Relaxed point defects in TeWCa2O8 (Pnc2)

Each is one defect in a periodic cell, named by the atoms that it adds and removes. Nearby atoms may have rearranged, and its site needn't be the most stable one. Unless it was free, the lattice is the bulk crystal's, which may come from another functional.

One O vacancy (Ca16O63Te8W8), relaxed in r2SCAN:
95
Lattice="0 -10.5064 0 9.9797 15.7597 0 0 0 12.5586" pbc="T T T"
O 1.507 -6.35 0.499
O 3.425 -4.233 0.548
O 1.57 -1.079 0.539
O 8.466 6.372 0.549
O 8.451 11.632 0.516
O 6.562 4.211 0.57
O 6.413 9.58 0.578
Te 0.028 -10.453 0.914
Te 4.988 5.237 0.926
Te 9.945 10.491 0.882
Te 4.915 0.105 1.165
Ca 7.415 7.948 1.925
Ca 2.533 -2.654 1.975
Ca 7.525 2.651 1.969
Ca 2.376 2.796 2.073
O 0.727 -4.152 2.167
O 0.823 1.124 2.208
O 4.281 4.091 2.212
O 5.672 6.39 2.211
O 9.262 9.369 2.207
O 9.304 14.674 2.201
O 4.306 -1.159 2.409
O 5.789 1.153 2.436
O 3.123 1.499 4.045
O 8.15 6.74 4.035
O 8.174 12.022 4.048
O 1.84 -6.692 4.1
O 3.129 -3.814 4.053
O 1.837 -1.496 4.065
O 6.882 3.833 4.053
O 6.894 9.075 4.074
Ca 0.022 0.008 4.173
Ca 5.007 5.26 4.179
Ca 9.952 10.513 4.155
Ca 5.014 -0.002 4.329
W 2.484 -2.659 5.242
W 7.516 2.663 5.232
W 7.512 7.883 5.238
W 2.501 2.632 5.269
O 0.96 -8.936 5.729
O 0.933 -3.692 5.706
O 4.03 -1.599 5.717
O 5.957 1.628 5.699
O 4.063 3.682 5.699
O 5.942 6.851 5.676
O 9.07 8.917 5.724
O 9.071 14.189 5.706
O 1.559 -6.831 6.85
O 3.464 -3.726 6.8
O 1.543 -1.583 6.824
O 3.493 1.56 6.786
O 6.55 3.737 6.807
O 8.448 6.808 6.818
O 6.519 8.959 6.802
O 8.435 12.065 6.803
Te 0.008 -7.888 7.235
Te 5.023 2.656 7.188
Te 4.993 7.869 7.19
Te 9.978 13.118 7.212
Ca 2.497 -5.249 8.246
Ca 2.52 0.006 8.169
Ca 7.507 5.261 8.257
Ca 7.487 10.491 8.26
O 0.733 -9.021 8.516
O 0.716 -3.775 8.489
O 4.263 -1.522 8.481
O 5.714 1.513 8.472
O 4.275 3.768 8.469
O 5.728 6.737 8.462
O 9.262 8.989 8.522
O 9.216 14.229 8.481
O 1.627 -1.17 10.084
O 8.21 11.58 10.248
O 1.897 -6.45 10.334
O 3.17 -4.122 10.324
Ca 4.951 2.635 10.413
O 6.856 4.094 10.353
O 8.11 6.434 10.363
Ca 5.052 7.844 10.429
O 6.727 9.427 10.381
Ca 9.868 13.077 10.438
Ca 0.002 -7.867 10.522
O 3.225 1.006 10.521
W 2.402 -0.313 11.398
W 2.502 -5.257 11.512
W 7.491 5.251 11.541
W 7.4 10.627 11.524
O 0.944 -4.228 11.938
O 3.775 -1.371 11.854
O 6.07 1.303 11.906
O 1.001 0.997 12.002
O 4.061 4.18 12.001
O 9.058 4.234 11.993
O 5.924 6.289 12
O 8.977 9.478 12.017
